Relaxed crystal structures

Ti3N4 (C2/c), relaxed in r2SCAN:
{"group": "C2/c", "cell": {"a": 5.937, "b": 11.762, "c": 5.142, "beta": 124.43}, "sites": [["Ti", "4e", 0, 0.3066, 0.25], ["Ti", "4e", 0, 0.5567, 0.25], ["Ti", "4e", 0, 0.8288, 0.25], ["N", "8f", 0.2605, 0.1943, 0.2499], ["N", "8f", 0.283, 0.9306, 0.2856]]}

Ti7N8 (Cmmm), relaxed in r2SCAN:
{"group": "Cmmm", "cell": {"a": 12.048, "b": 8.356, "c": 2.975}, "sites": [["Ti", "4g", 0.2565, 0, 0], ["Ti", "2b", 0.5, 0, 0], ["Ti", "8q", 0.1198, 0.2319, 0.5], ["N", "4h", 0.142, 0, 0.5], ["N", "4h", 0.3793, 0, 0.5], ["N", "4i", 0, 0.2485, 0], ["N", "4e", 0.25, 0.25, 0]]}

Ti6N7 (Cmmm), relaxed in r2SCAN:
{"group": "Cmmm", "cell": {"a": 11.736, "b": 8.531, "c": 2.97}, "sites": [["N", "4g", 0.2566, 0, 0], ["N", "2b", 0.5, 0, 0], ["N", "8q", 0.1231, 0.2561, 0.5], ["Ti", "4h", 0.3611, 0, 0.5], ["Ti", "4i", 0, 0.2714, 0], ["Ti", "4e", 0.25, 0.25, 0]]}

Ti4N5 (C2/m), relaxed in r2SCAN:
{"group": "C2/m", "cell": {"a": 9.867, "b": 2.963, "c": 12.94, "beta": 99.38}, "sites": [["Ti", "2a", 0, 0, 0], ["Ti", "2d", 0, 0.5, 0.5], ["Ti", "4i", 0.2859, 0, 0.1047], ["Ti", "4i", 0.9261, 0, 0.2853], ["Ti", "4i", 0.2146, 0, 0.388], ["N", "4i", 0.6471, 0, 0.0454], ["N", "4i", 0.9302, 0, 0.1403], ["N", "4i", 0.2828, 0, 0.2587], ["N", "4i", 0.5643, 0, 0.3543], ["N", "4i", 0.8549, 0, 0.4496]]}
